Relaxed structures: amorphous SiO2/HfO2 with an oxide layer of 50% Pr and 50% Sr

Each slab has the added oxide between SiO2 below and HfO2 above. Learned potentials melted, quenched and relaxed it. DFT then relaxed only its middle, for up to 12 steps.

A slab (Hf24O106Pr4Si24Sr4), relaxed in r2SCAN:
162
Lattice="10.5 0 0 0 10.5 0 0 0 30" pbc="T T F"
O 2.996 5.014 5.445
O 5.366 3.873 5.846
O 5.246 6.572 5.786
Si 4.455 5.193 6.148
O 0.257 4.085 6.41
O 7.318 8.254 6.381
Si 1.819 4.564 6.513
O 7.016 1.911 6.585
O 10.146 8.079 6.735
Si 5.887 7.631 6.871
O 3.101 0.407 6.966
O 2.465 3.141 7.034
Si 5.922 2.995 7.106
O 4.772 8.794 7.124
O 1.563 6.036 7.176
Si 8.675 8.676 7.218
O 8.685 10.321 7.267
Si 8.118 1.306 7.619
Si 0.922 7.451 7.615
O 2.119 8.527 7.553
Si 3.167 1.871 7.714
O 9.255 2.443 7.73
Si 3.418 9.474 7.699
O 4.248 5.209 7.806
O 4.739 2.2 7.862
Si 10.026 3.853 7.863
O 6.521 4.073 8.197
O 6.17 6.789 8.244
O 9.201 5.213 8.264
O 8.483 7.932 8.644
Si 5.619 5.339 8.716
O 7.323 1.287 9.034
O 0.644 3.569 9.017
O 0.328 7.123 9.109
O 2.486 1.594 9.17
Si 9.276 6.598 9.162
O 3.622 9.763 9.302
Si 1.55 2.784 10.096
Si 3.804 0.622 10.212
O 5.064 1.593 10.214
O 5.096 5.167 10.221
Si 6.702 1.887 10.427
O 2.681 6.281 10.448
O 8.661 5.985 10.517
O 7.262 3.41 10.648
O 2.722 3.654 10.749
O 0.715 1.727 10.968
Si 3.589 5.123 10.995
Si 8.051 4.676 11.401
O 3.291 0.488 11.687
O 6.988 0.991 11.695
O 9.276 10.465 11.785
O 9.449 3.954 11.92
O 7.03 8.835 11.888
Si 0.088 0.792 12.177
Sr 1.512 7.215 12.191
Si 7.717 10.194 12.378
O 7.175 5.401 12.487
O 3.965 5.301 12.55
O 1.117 10.096 12.606
Pr 5.771 7.152 12.831
O 3.347 8.651 12.966
Si 2.735 10.125 12.997
O 10.388 1.886 13.393
Si 9.499 3.298 13.412
O 8.052 2.829 13.842
O 5.405 2.632 13.915
O 7.684 10.368 13.966
O 1.495 6.178 14.318
O 2.897 0.393 14.384
O 9.977 4.442 14.424
Si 6.71 3.058 14.773
Pr 4.034 4.34 14.816
O 6.563 7.67 14.906
Sr 5.326 0.49 15.044
O 6.432 4.567 15.248
Si 0.794 5.03 15.223
O 1.831 3.806 15.432
O 4.23 6.614 15.552
Pr 8.898 0.672 15.827
O 6.981 2.019 15.994
Si 5.435 7.574 16.059
Sr 2.052 7.859 16.09
Sr 8.104 5.879 16.227
Pr 1.981 1.503 16.319
O 4.152 2.401 16.49
O 0.155 5.836 16.488
O 4.833 9.05 16.454
O 0.224 9.657 16.472
O 10.268 2.294 16.578
O 6.163 6.989 17.405
O 3.366 0.437 18.175
O 8.768 0.457 18.207
O 8.986 7.579 18.232
O 5.973 0.672 18.267
O 6.168 4.186 18.263
O 3.662 4.34 18.311
O 8.915 4.315 18.308
O 1.052 7.658 18.3
O 0.844 0.792 18.439
Hf 4.984 2.516 18.351
O 0.976 4.133 18.389
O 3.776 7.613 18.411
Hf 10.34 9.415 18.484
Hf 4.8 9.522 18.514
Hf 10.234 2.547 18.615
Hf 10.409 5.899 18.631
Hf 4.976 5.843 18.695
O 6.488 9.164 19.655
Hf 7.508 0.607 19.758
Hf 7.584 4.134 19.819
Hf 2.288 0.702 19.91
Hf 2.385 4.142 19.883
Hf 7.819 7.642 19.879
Hf 2.389 7.683 19.905
O 6.509 2.394 19.956
O 6.546 6.015 19.973
O 1.24 9.412 20.048
O 3.785 2.381 20.121
O 1.305 5.93 20.12
O 8.969 2.382 20.227
O 1.223 2.458 20.191
O 9.105 5.933 20.318
O 9.014 9.386 20.279
O 3.783 9.458 20.317
O 3.815 5.904 20.376
O 2.646 0.671 21.979
O 7.897 0.671 21.968
O 2.647 4.149 21.977
O 7.898 4.148 21.969
O 2.66 7.659 21.974
O 7.911 7.659 21.964
O 5.175 0.661 22.173
O 10.427 0.661 22.174
O 5.176 4.154 22.173
O 10.427 4.154 22.175
O 5.186 7.659 22.161
O 10.438 7.658 22.165
Hf 9.323 9.408 22.449
Hf 4.059 2.408 22.465
Hf 9.311 2.407 22.458
Hf 4.071 5.907 22.455
Hf 9.323 5.906 22.451
Hf 4.071 9.409 22.457
Hf 6.66 7.657 23.549
Hf 1.401 0.659 23.565
Hf 6.654 0.66 23.557
Hf 1.402 4.154 23.564
Hf 6.654 4.154 23.557
Hf 1.409 7.656 23.558
O 2.697 2.41 23.946
O 7.947 2.409 23.937
O 2.705 5.907 23.928
O 7.955 5.906 23.92
O 2.705 9.41 23.929
O 7.956 9.411 23.918
O 0.253 2.407 23.987
O 5.506 2.409 23.986
O 0.264 5.91 23.982
O 5.515 5.912 23.978
O 0.263 9.404 23.981
O 5.516 9.405 23.979

A slab (Hf24O106Pr4Si24Sr4), relaxed in r2SCAN:
162
Lattice="10.5 0 0 0 10.5 0 0 0 29" pbc="T T F"
O 10.183 8.895 5.002
O 0.717 1.18 5.226
O 9.416 6.224 5.274
O 10.373 3.712 5.351
O 7.665 4.291 5.623
O 4.187 0.811 5.72
Si 0.645 10.102 5.697
O 5.076 3.48 5.765
Si 9.2 7.764 5.768
O 7.568 8.087 5.822
O 2.51 2.918 5.902
Si 9.216 4.729 5.927
O 2.205 9.547 5.853
Si 0.905 2.618 6.028
O 4.89 8.663 6.175
Si 3.995 2.358 6.294
O 5.842 6.102 6.333
Si 6.223 4.49 6.371
Si 3.746 9.859 6.394
Si 6.169 7.696 6.631
O 10.27 10.38 7.031
O 9.73 7.758 7.303
O 0.59 2.769 7.648
O 9.373 4.705 7.557
O 4.166 2.169 7.914
O 6.368 3.982 7.899
Si 9.988 9.17 8.045
O 3.679 10.112 8.014
O 6.127 0.39 8.196
O 6.428 7.874 8.255
O 8.046 1.989 8.513
Si 10.389 3.931 8.57
Si 4.596 0.791 8.677
O 0.977 9.071 8.665
O 8.571 9.499 8.722
Si 7.614 0.471 8.871
Si 7.589 3.712 9.081
O 1.063 4.809 9.261
O 7.673 5.456 9.349
Si 6.88 6.845 9.517
O 3.322 7.844 9.528
O 9.321 3.589 9.759
Si 1.85 8.437 9.835
O 4.045 0.914 10.219
O 5.468 6.413 10.2
O 7.218 0.297 10.429
O 6.755 3.208 10.446
O 1.015 7.209 10.497
Si 1.433 5.628 10.609
Si 4.025 6.859 10.638
O 7.697 7.745 10.629
O 3.046 5.581 10.801
O 2.015 9.649 10.913
Si 2.92 0.467 11.301
Si 7.642 0.397 11.94
O 1.808 1.453 11.904
O 0.74 5.049 11.934
Si 6.625 3.196 12.019
O 4.103 7.661 12.05
O 9.153 0.887 12.149
Pr 10.39 2.941 12.248
Si 8.076 7.983 12.182
O 3.854 10.304 12.527
O 6.619 1.578 12.584
O 5.329 3.969 12.591
O 9.63 8.12 12.589
O 7.364 9.446 12.649
O 7.928 3.989 12.715
O 7.478 6.699 13.002
Pr 0.339 10.003 13.149
Si 3.657 8.721 13.17
Si 7.821 5.311 13.747
O 2.148 8.483 13.664
Sr 0.794 6.429 13.902
Hf 5.066 0.62 14.248
Si 5.114 4.135 14.227
O 4.739 8.893 14.34
O 10.418 2.756 14.486
O 3.808 4.985 14.602
O 5.319 2.618 14.72
O 6.487 5.033 14.691
O 9.131 5.37 14.662
O 3.444 0.868 15.143
O 10.138 10.302 15.198
O 6.248 0.124 15.792
O 1.335 5.005 15.939
Hf 10.094 3.914 16.11
O 8.06 3.26 16.335
Pr 8.541 0.894 16.427
Sr 1.495 0.623 16.526
Hf 3.21 5.16 16.606
Pr 5.115 8.539 16.677
O 5.053 4.275 16.82
Hf 6.951 4.832 16.943
Sr 4.804 1.832 17.122
O 3.432 6.954 17.345
O 10.463 2.45 17.446
O 6.7 6.809 17.394
O 3.613 10.036 17.57
O 9.507 5.222 17.689
O 9.882 0.093 18.196
O 6.735 1.246 18.501
O 2.844 1.732 18.605
O 2.893 4.737 18.582
O 6.811 4.615 18.883
O 5.41 8.573 19.091
O 2.231 8.508 19.394
Hf 3.128 10.278 19.439
Hf 10.171 1.649 19.47
Hf 9.996 4.866 19.543
Hf 3.03 6.702 19.454
Hf 6.691 6.814 19.453
O 7.884 8.507 19.487
O 8.814 3.219 19.747
Hf 6.698 10.051 19.749
Hf 6.806 2.803 19.848
Sr 10.269 8.659 19.776
Hf 2.921 3.176 19.889
O 0.887 3.346 19.894
O 4.895 3.185 19.951
O 1.271 0.488 20.24
O 1.21 6.045 20.165
O 4.834 6.181 20.211
O 4.862 0.381 20.303
O 8.371 0.685 20.331
O 8.477 6.018 20.267
O 3.099 2.048 21.863
O 6.598 2.046 21.863
O 10.105 2.05 21.865
O 3.097 7.298 21.861
O 6.602 7.295 21.859
O 10.109 7.3 21.862
O 3.095 4.771 22.06
O 6.598 4.768 22.056
O 10.099 4.771 22.056
O 3.1 10.021 22.063
O 6.599 10.018 22.057
O 10.101 10.021 22.061
Hf 1.35 0.636 22.349
Hf 4.848 0.634 22.348
Hf 8.348 0.633 22.348
Hf 1.348 5.888 22.346
Hf 4.846 5.883 22.342
Hf 8.347 5.883 22.344
Hf 3.095 3.298 23.448
Hf 6.595 3.297 23.448
Hf 10.098 3.3 23.448
Hf 3.099 8.547 23.448
Hf 6.599 8.544 23.446
Hf 10.102 8.549 23.45
O 1.349 2.006 23.821
O 4.847 2.001 23.821
O 8.344 2.002 23.82
O 4.85 7.249 23.815
O 1.349 7.254 23.822
O 8.35 7.251 23.815
O 1.345 4.448 23.875
O 4.847 4.442 23.869
O 8.347 4.444 23.871
O 1.351 9.697 23.878
O 4.851 9.691 23.873
O 8.347 9.693 23.874

A slab (Hf24O106Pr4Si24Sr4), relaxed in r2SCAN:
162
Lattice="10.5 0 0 0 10.5 0 0 0 29" pbc="T T F"
O 1.71 0.561 5.055
O 2.025 3.406 5.182
O 2.77 6.049 5.445
O 9.518 6.581 5.435
O 8.828 3.955 5.493
O 10.242 9.147 5.529
O 4.935 7.755 5.558
O 2.35 8.626 5.563
Si 1.447 2 5.776
O 10.325 1.927 5.898
Si 1.227 9.735 5.898
O 7.623 1.511 6.003
Si 3.375 7.465 6.013
O 7.717 8.217 6.109
Si 2.111 4.739 6.159
Si 9.323 7.994 6.217
Si 8.882 2.516 6.27
Si 9.522 5.212 6.277
Si 6.15 8.318 6.529
O 5.924 9.937 6.622
O 0.576 4.932 6.657
Si 6.875 0.625 7.17
O 2.175 1.933 7.233
O 3.033 4.495 7.454
O 1.116 10.161 7.488
O 8.635 5.38 7.645
O 3.365 7.484 7.638
O 9.944 7.774 7.723
O 8.842 2.826 7.868
O 5.944 7.46 7.909
O 8.086 10.448 8.015
O 5.98 1.523 8.162
Si 1.67 0.915 8.385
Si 8.258 4.146 8.62
Si 4.543 7.228 8.728
O 6.67 3.954 8.843
Si 3.433 4.407 9.005
Si 5.831 2.669 9.237
O 2.809 0.228 9.311
O 4.322 5.715 9.302
Si 9.886 8.203 9.272
O 0.804 1.867 9.394
O 4.295 3.075 9.363
Si 7.802 9.941 9.571
O 8.316 8.403 9.654
O 10.475 9.664 9.815
O 6.238 9.856 9.928
O 2.168 4.113 9.974
O 4.37 8.162 10.021
O 8.965 4.372 10.054
O 0.194 7.435 10.489
O 8.4 0.531 10.626
Si 1.43 2.796 10.581
O 6.346 2.184 10.668
Si 2.768 0.147 10.919
Si 5.277 9.097 11.016
Si 0.341 8.929 11.289
O 2.408 1.708 11.409
O 4.245 10.345 11.481
Si 7.557 1.53 11.591
O 0.376 3.398 11.61
Si 9.355 4.015 11.601
O 1.825 9.535 11.605
O 8.438 2.77 12.082
O 5.929 8.418 12.266
Sr 4.727 2.168 12.456
O 9.955 9.047 12.601
O 9.274 5.149 12.705
O 6.78 0.87 12.788
O 5.446 4.369 13.151
Sr 7.595 9.362 13.693
O 2.896 4.527 13.824
Pr 0.657 4.928 14.343
Sr 7.356 5.179 14.311
Si 4.386 4.364 14.36
O 0.291 2.559 14.678
O 4.35 2.685 14.82
O 1.445 7.038 14.865
Pr 0.231 8.882 14.922
O 6.896 2.759 15.369
O 8.883 0.097 15.538
O 4.983 5.224 15.632
Sr 3.597 7.329 15.642
Pr 2.162 1.987 15.699
O 8.589 8.014 15.682
O 1.94 10.118 15.836
Si 5.529 2.129 15.896
O 9.145 4.77 15.869
O 5.303 0.532 15.962
Pr 9.062 2.297 16.142
O 1.842 4.221 16.373
Hf 8.408 9.422 17.085
O 4.979 2.875 17.28
O 6.512 8.682 17.386
O 0.541 1.353 17.521
O 3.573 8.797 17.615
O 10.477 9.112 17.562
O 6.929 6.146 17.697
O 7.182 0.693 17.845
O 3.423 0.908 17.834
Hf 8.814 5.274 17.764
O 0.09 6.424 17.752
O 3.556 5.949 17.866
Hf 1.793 10.092 17.894
Hf 5.228 10.166 17.913
Hf 5.394 4.851 17.983
O 7.536 3.671 18.109
Hf 1.574 5.021 18.101
O 10.213 3.905 18.395
O 8.583 8.712 19.132
O 2.102 3.427 19.213
Hf 7.035 2.129 19.26
Hf 0.276 2.214 19.313
Hf 3.716 2.251 19.316
Hf 3.525 7.526 19.297
Hf 6.877 7.579 19.251
Hf 10.427 7.742 19.268
O 1.762 8.693 19.407
O 5.271 3.555 19.573
O 5.229 8.75 19.558
O 5.326 0.913 19.691
O 8.904 1.456 19.723
O 5.308 6.181 19.713
O 8.79 6.239 19.706
O 1.813 0.898 19.784
O 1.804 6.238 19.8
O 0.062 2.145 21.406
O 3.568 2.141 21.412
O 7.069 2.148 21.417
O 0.067 7.391 21.402
O 3.577 7.389 21.407
O 7.083 7.396 21.411
O 0.072 4.862 21.603
O 3.573 4.862 21.608
O 7.072 4.869 21.614
O 0.07 10.117 21.596
O 3.575 10.114 21.599
O 7.073 10.118 21.606
Hf 1.821 0.729 21.885
Hf 5.324 0.732 21.897
Hf 8.821 0.736 21.891
Hf 1.822 5.975 21.889
Hf 5.324 5.98 21.896
Hf 8.825 5.984 21.893
Hf 0.069 3.392 22.995
Hf 3.569 3.391 22.999
Hf 7.07 3.398 23.003
Hf 0.073 8.645 22.985
Hf 3.575 8.643 22.99
Hf 7.078 8.646 22.995
O 1.814 2.095 23.36
O 5.316 2.098 23.373
O 8.821 2.103 23.369
O 1.82 4.539 23.423
O 5.317 4.541 23.427
O 8.822 4.546 23.424
O 1.823 7.348 23.355
O 5.328 7.349 23.366
O 8.833 7.352 23.368
O 1.824 9.789 23.41
O 5.323 9.789 23.419
O 8.826 9.796 23.417

A slab (Hf24O106Pr4Si24Sr4), relaxed in r2SCAN:
162
Lattice="10.5 0 0 0 10.5 0 0 0 30" pbc="T T F"
O 8.546 9.016 5.49
O 9.991 1.163 5.688
O 8.214 6.169 5.72
O 1.482 3.083 6.116
O 9.409 3.753 6.133
Si 9.007 10.452 6.242
O 6.736 4.058 6.316
Si 7.879 7.685 6.254
O 2.165 5.665 6.399
O 6.249 7.796 6.409
O 7.59 0.715 6.459
Si 10.462 2.546 6.477
Si 8.198 4.75 6.563
O 4.088 3.887 6.737
O 3.49 7.952 6.703
Si 2.477 4.132 6.884
O 5.176 10.099 6.925
Si 4.969 8.501 7.147
Si 2.273 7.023 7.297
O 0.841 7.789 7.347
Si 5.566 3.624 7.365
Si 6.334 0.602 7.477
O 9.816 9.944 7.567
O 5.664 2.043 7.677
O 8.616 7.689 7.692
O 10.492 2.224 8.059
Si 10.016 8.405 8.068
O 8.33 4.993 8.18
O 2.137 4.033 8.469
O 4.992 8.235 8.736
O 6.987 0.029 8.842
O 5.89 4.426 8.764
O 2.608 6.528 8.822
Si 7.31 4.896 9.444
Si 2.075 5.202 9.622
O 10.182 8.407 9.649
Si 10.368 2.057 9.654
O 9.021 1.222 9.954
O 2.764 9.434 10.046
O 1.243 1.298 10.119
O 0.592 5.704 10.101
Si 4.289 8.712 10.122
Si 7.662 0.403 10.27
O 8.386 5.761 10.373
O 10.095 3.446 10.471
O 7.297 3.605 10.476
O 5.286 9.773 10.741
Si 9.803 5.021 10.803
Si 1.874 0.016 10.939
O 2.85 4.607 10.897
O 4.275 7.409 11.109
Si 9.762 8.971 11.085
O 8.266 9.627 11.089
O 6.728 1.273 11.342
O 0.491 9.896 11.584
Si 6.495 2.882 11.654
O 4.939 3.307 11.792
O 2.753 0.434 12.223
O 9.704 7.807 12.153
Si 3.613 4.216 12.298
O 6.417 6.033 12.25
O 9.776 5.245 12.439
Si 5.019 6.825 12.457
Pr 4.918 10.33 12.83
O 3.962 5.677 12.966
O 7.197 3.119 13.104
Si 9.856 6.687 13.26
O 2.882 3.401 13.439
O 5.148 8.054 13.529
Hf 7.365 5.076 13.812
O 8.507 6.752 14.203
Sr 2.064 1.452 14.348
O 0.534 6.802 14.303
O 6.057 0.7 14.715
O 5.927 5.394 14.995
Pr 8.09 1.9 15.143
O 8.776 4.133 15.059
O 3.754 10.1 15.052
Sr 2.462 7.928 15.215
Sr 6.955 8.29 15.472
Si 4.828 0.557 15.842
O 0.063 1.483 15.772
O 8.793 10.107 15.996
O 3.965 1.931 16.077
Pr 4.634 4.12 16.301
Pr 9.79 5.739 16.272
Si 10.248 0.063 16.547
O 6.586 2.761 16.643
O 1.764 6.072 16.572
O 0.978 9.474 16.578
O 7.706 6.489 16.88
O 5.597 10.349 17.099
Sr 1.456 2.686 18.093
O 10.365 0.491 18.157
O 3.161 4.538 18.314
O 5.736 4.671 18.393
O 5.697 7.903 18.429
O 2.958 8.05 18.404
O 2.695 0.704 18.499
O 8.294 4.384 18.458
Hf 1.885 6.218 18.499
O 8.172 8.326 18.54
O 7.793 1.028 18.559
Hf 6.923 2.898 18.574
O 0.321 4.96 18.711
Hf 7.007 6.322 18.691
Hf 6.725 9.747 18.694
Hf 1.506 9.569 18.767
O 0.432 7.667 18.939
O 5.234 2.491 19.611
Hf 9.331 0.964 19.985
O 0.005 2.58 19.965
Hf 4.273 4.482 19.989
Hf 4.28 7.966 19.981
O 5.257 9.907 20.019
Hf 3.878 1.012 20.053
Hf 9.48 4.294 20.053
Hf 9.384 8.19 20.08
O 5.408 6.237 20.297
O 0.102 9.839 20.298
O 2.857 6.198 20.42
O 8.396 6.274 20.357
O 2.891 2.785 20.518
O 8.019 2.774 20.499
O 2.779 9.629 20.514
O 8.006 9.799 20.534
O 3.993 0.987 22.144
O 3.992 4.491 22.146
O 3.994 7.99 22.144
O 9.246 0.989 22.153
O 9.242 4.492 22.153
O 9.245 7.988 22.151
O 1.466 0.994 22.344
O 6.718 0.996 22.343
O 1.464 4.494 22.341
O 6.717 4.495 22.344
O 1.467 7.993 22.343
O 6.718 7.995 22.346
Hf 2.58 2.745 22.628
Hf 7.832 2.745 22.636
Hf 2.581 6.244 22.629
Hf 7.833 6.245 22.638
Hf 2.582 9.744 22.629
Hf 7.833 9.745 22.637
Hf 5.245 0.993 23.729
Hf 10.498 0.993 23.736
Hf 5.245 4.494 23.73
Hf 10.498 4.493 23.735
Hf 5.245 7.994 23.731
Hf 10.497 7.993 23.735
O 3.95 2.742 24.099
O 9.202 2.745 24.109
O 3.952 6.245 24.101
O 9.203 6.245 24.111
O 3.952 9.742 24.102
O 9.204 9.741 24.11
O 1.143 2.745 24.157
O 6.391 2.744 24.157
O 1.145 6.243 24.155
O 6.392 6.244 24.158
O 1.144 9.745 24.156
O 6.392 9.746 24.157

A slab (Hf24O106Pr4Si24Sr4), relaxed in r2SCAN:
162
Lattice="10.5 0 0 0 10.5 0 0 0 30" pbc="T T F"
O 1.194 2.421 5.497
O 9.444 0.815 5.857
O 3.773 2.955 5.923
O 1.853 4.984 5.88
O 1.628 7.661 5.975
O 5.391 8.342 6.131
Si 2.246 3.444 6.215
O 3.962 6.274 6.201
O 7.312 9.922 6.156
O 5.031 0.62 6.271
Si 0.433 1.247 6.319
O 1.341 10.381 6.276
O 9.752 8.802 6.446
Si 2.404 6.354 6.57
O 6.418 5.698 6.702
Si 0.856 8.887 6.714
Si 5.823 9.786 6.745
Si 8.786 10.09 6.709
Si 4.861 2.137 6.83
O 6.269 3.005 6.842
Si 5.295 6.881 6.845
Si 6.443 4.4 7.694
O 0.125 1.775 7.823
O 2.088 3.343 7.814
O 2.34 6.485 8.199
O 1.108 8.76 8.311
O 8.699 10.322 8.324
O 4.353 1.982 8.381
O 5.27 7.155 8.447
O 5.719 9.681 8.374
O 5.158 4.375 8.69
O 7.704 4.504 8.725
Si 0.986 2.712 8.803
Si 1.553 7.498 9.213
Si 5.941 8.342 9.302
O 0.121 3.906 9.45
Si 4.597 3.116 9.539
O 7.534 8.385 9.618
Si 8.26 9.84 9.8
O 0.388 6.601 9.869
O 1.487 1.724 9.997
O 3.299 3.713 10.308
Si 7.805 4.455 10.352
O 2.474 8.1 10.367
Si 0.119 5.138 10.49
O 7.331 0.398 10.614
O 5.494 2.335 10.661
O 8.128 2.865 10.71
O 9.561 9.587 10.736
O 5.216 8.403 10.754
O 6.508 5.011 10.999
O 9.117 5.185 11.051
Si 6.958 1.863 11.239
Si 1.712 1.273 11.515
O 1.216 4.748 11.635
O 2.68 10.474 11.61
Si 2.676 4.006 11.776
Si 2.366 8.868 11.767
O 0.286 0.874 12.246
Si 10.158 9.82 12.203
O 2.384 2.472 12.386
Si 5.095 8.384 12.374
O 0.878 8.767 12.382
O 3.455 8.188 12.738
O 6.938 2.051 12.85
O 3.596 4.811 12.759
O 5.56 9.747 13.086
Sr 6.144 4.854 13.209
O 5.787 7.201 13.216
O 9.131 9.714 13.426
Sr 4.813 1.35 13.998
Pr 9.232 2.748 13.95
O 8.046 4.575 14.806
Pr 3.149 5.959 14.765
Pr 6.506 8.612 15.011
O 4.846 4.163 15.139
Si 9.538 9.953 15.053
O 9.19 1.013 15.336
O 0.535 3.257 15.262
O 0.561 9.647 15.409
O 1.133 6.136 15.668
O 8.609 8.893 15.834
O 5.598 10.498 15.852
O 4.394 7.497 15.973
O 3.779 1.827 16.419
Si 7.796 4.982 16.374
Sr 1.282 1.085 16.624
O 6.892 6.382 16.591
Hf 0.65 4.525 16.752
Hf 4.811 3.535 16.946
O 7.038 3.706 17.083
O 2.9 4.535 17.11
O 9.255 5.246 17.074
Sr 10.468 7.823 17.09
Hf 4.627 0.343 17.514
Hf 5.226 7.096 17.616
O 2.921 9.889 17.748
O 0.459 2.887 18.097
O 5.662 8.983 18.186
O 5.159 5.073 18.314
O 5.482 2.097 18.515
O 1.109 5.868 18.57
O 0.551 9.707 18.773
Hf 2.924 4.981 19.134
Pr 7.955 2.66 19.284
O 2.922 2.767 19.309
O 3.978 6.867 19.304
O 8 9.842 19.355
Hf 2.385 9.609 19.703
O 4.302 0.126 19.862
Hf 0.736 2.6 20.037
O 9.515 7.626 19.982
O 9.666 1.292 20.126
O 9.62 4.145 20.076
Hf 6.209 9.6 20.079
Hf 10.461 5.929 20.239
Hf 9.735 9.669 20.227
Hf 5.612 5.785 20.324
Hf 4.591 2.259 20.351
O 6.907 4.335 20.622
O 6.527 7.681 20.643
O 1.734 0.78 20.676
O 6.58 1.072 20.716
O 4.256 4.357 20.672
O 1.581 4.493 20.694
O 1.724 7.995 20.682
O 0.311 2.6 22.31
O 5.56 2.599 22.311
O 0.309 6.102 22.308
O 5.559 6.101 22.31
O 0.31 9.602 22.308
O 5.559 9.599 22.309
O 2.838 2.593 22.506
O 8.088 2.594 22.506
O 2.838 6.091 22.505
O 8.088 6.092 22.508
O 2.838 9.593 22.505
O 8.088 9.593 22.505
Hf 1.724 0.843 22.794
Hf 6.975 0.842 22.793
Hf 1.725 4.343 22.794
Hf 6.975 4.344 22.795
Hf 1.726 7.843 22.792
Hf 6.975 7.843 22.794
Hf 4.311 2.592 23.896
Hf 9.562 2.593 23.895
Hf 4.31 6.092 23.895
Hf 9.562 6.093 23.894
Hf 4.311 9.591 23.893
Hf 9.561 9.593 23.894
O 0.357 0.848 24.267
O 3.166 0.842 24.32
O 5.606 0.844 24.266
O 8.416 0.843 24.318
O 0.357 4.348 24.264
O 3.165 4.341 24.32
O 5.606 4.347 24.266
O 8.416 4.343 24.322
O 0.357 7.848 24.265
O 3.165 7.841 24.318
O 5.606 7.847 24.267
O 8.416 7.843 24.319

A slab (Hf24O106Pr4Si24Sr4), relaxed in r2SCAN:
162
Lattice="10.5 0 0 0 10.5 0 0 0 29" pbc="T T F"
O 4.05 3.231 5.088
O 6.595 4.036 5.161
O 1.349 4.02 5.34
O 7.47 6.649 5.351
O 6.12 1.372 5.498
O 5.039 7.69 5.506
O 3.249 5.728 5.571
Si 5.555 2.891 5.673
O 6.96 9.418 5.708
Si 2.902 4.169 5.821
O 9.084 4.483 5.759
Si 7.578 5.099 5.925
Si 6.583 7.89 5.987
O 8.576 0.774 6.179
Si 0.034 3.964 6.325
Si 3.808 7.034 6.335
Si 7.029 0.372 6.434
O 2.605 8.134 6.445
O 0.008 2.388 6.713
O 0.534 10.145 6.677
Si 9.966 0.881 6.989
O 5.448 2.96 7.279
Si 1.488 8.949 7.331
O 2.979 3.756 7.412
O 0.316 5.029 7.516
O 6.995 5.216 7.46
O 6.71 7.757 7.612
O 4.504 6.445 7.709
O 0.514 7.755 7.886
O 6.599 0.377 8.058
Si 4.164 3.02 8.236
Si 6.077 6.374 8.179
O 2.411 9.719 8.416
O 9.461 0.794 8.519
Si 0.559 6.25 8.527
O 3.743 1.508 8.644
Si 7.88 0.664 9.145
O 2.004 6.203 9.303
Si 2.792 0.459 9.414
O 4.848 3.52 9.647
O 9.879 6.152 9.617
O 7.204 1.959 9.823
O 6.042 6.34 9.778
O 1.504 1.213 10.044
O 8.103 9.961 10.204
Si 6.067 2.859 10.565
O 3.721 10.394 10.62
Si 2.355 6.64 10.814
O 6.967 4.123 11.019
Si 9.884 6.463 11.194
Si 5.298 6.647 11.17
O 2.524 8.193 11.21
Si 0.461 1.288 11.323
O 9.694 2.209 11.34
O 3.785 5.968 11.273
O 9.326 7.937 11.446
O 5.127 8.237 11.397
Si 9 9.532 11.507
O 10.467 10.228 11.556
O 0.982 6.238 11.675
Si 3.785 9.159 11.661
O 5.58 2.1 11.896
O 8.962 5.456 12.003
Si 7.456 4.925 12.309
O 6.353 6.202 12.353
O 1.446 1.744 12.604
O 8.081 9.81 12.8
Sr 8.071 1.84 13.066
O 3.809 9.689 13.149
Pr 4.053 1.523 13.549
O 7.459 4.146 13.67
Si 1.193 2.555 14.034
O 2.193 3.8 14.047
Sr 1.815 6.223 14.043
Pr 7.175 8.011 14.011
O 8.976 6.994 14.55
O 10.176 2.684 14.598
O 4.088 6.85 14.71
O 1.976 1.389 15.003
O 10.169 0.009 15.069
O 4.964 2.911 15.255
O 4.931 0.328 15.384
O 1.912 9.137 15.486
Si 1.218 0.059 15.6
Sr 8.861 4.789 15.557
O 7.61 1.856 15.836
Pr 4.495 5.005 15.992
Pr 4.168 8.711 16.007
O 0.855 5.772 16.143
O 6.77 8.84 16.124
Sr 10.159 8.126 16.211
Hf 9.463 1.48 16.358
O 6.521 5.756 16.445
Hf 5.751 1.673 16.567
O 0.831 0.539 17.132
O 10.366 2.918 17.487
O 3.477 6.773 17.617
O 8.809 0.064 17.728
O 3.245 0.68 17.814
O 2.706 3.876 17.914
O 8.156 4.215 17.924
Hf 1.604 5.788 17.94
O 8.555 7.412 17.982
Hf 7.268 9.172 18.019
Hf 1.745 2.054 18.203
O 5.221 2.859 18.18
O 0.838 7.552 18.227
O 5.873 0.145 18.263
Hf 7.126 5.882 18.34
O 5.92 7.801 18.653
O 0.216 5.312 19.323
Hf 4.256 0.346 19.424
Hf 9.391 3.699 19.389
O 5.451 5.405 19.39
Hf 4.137 3.875 19.482
Hf 4.226 7.17 19.48
Hf 9.681 0.266 19.645
Hf 9.876 7.392 19.586
O 0.481 1.882 19.693
O 3.498 9.06 19.842
O 8.359 2.033 20.008
O 3.156 2.073 19.969
O 2.943 5.59 19.969
O 8.303 5.623 20.048
O 0.248 9.192 19.956
O 8.176 9.157 19.962
O 9.458 0.326 21.643
O 9.456 3.823 21.646
O 4.204 7.319 21.645
O 9.454 7.321 21.639
O 4.209 0.325 21.65
O 4.206 3.821 21.651
O 1.679 0.324 21.844
O 6.926 0.321 21.841
O 1.676 3.822 21.845
O 6.925 3.82 21.843
O 1.673 7.322 21.834
O 6.924 7.321 21.833
Hf 2.793 2.074 22.135
Hf 8.042 2.071 22.128
Hf 2.79 5.574 22.128
Hf 8.04 5.572 22.122
Hf 2.79 9.071 22.126
Hf 8.04 9.071 22.12
Hf 0.203 0.321 23.231
Hf 5.455 0.319 23.235
Hf 0.201 3.822 23.234
Hf 5.454 3.82 23.236
Hf 0.201 7.321 23.226
Hf 5.453 7.319 23.229
O 4.156 2.074 23.614
O 9.404 2.074 23.606
O 4.154 5.574 23.606
O 9.403 5.577 23.602
O 4.156 9.07 23.601
O 9.405 9.072 23.596
O 1.347 2.072 23.658
O 6.599 2.068 23.655
O 1.346 5.574 23.652
O 6.598 5.572 23.65
O 1.348 9.069 23.651
O 6.599 9.067 23.651
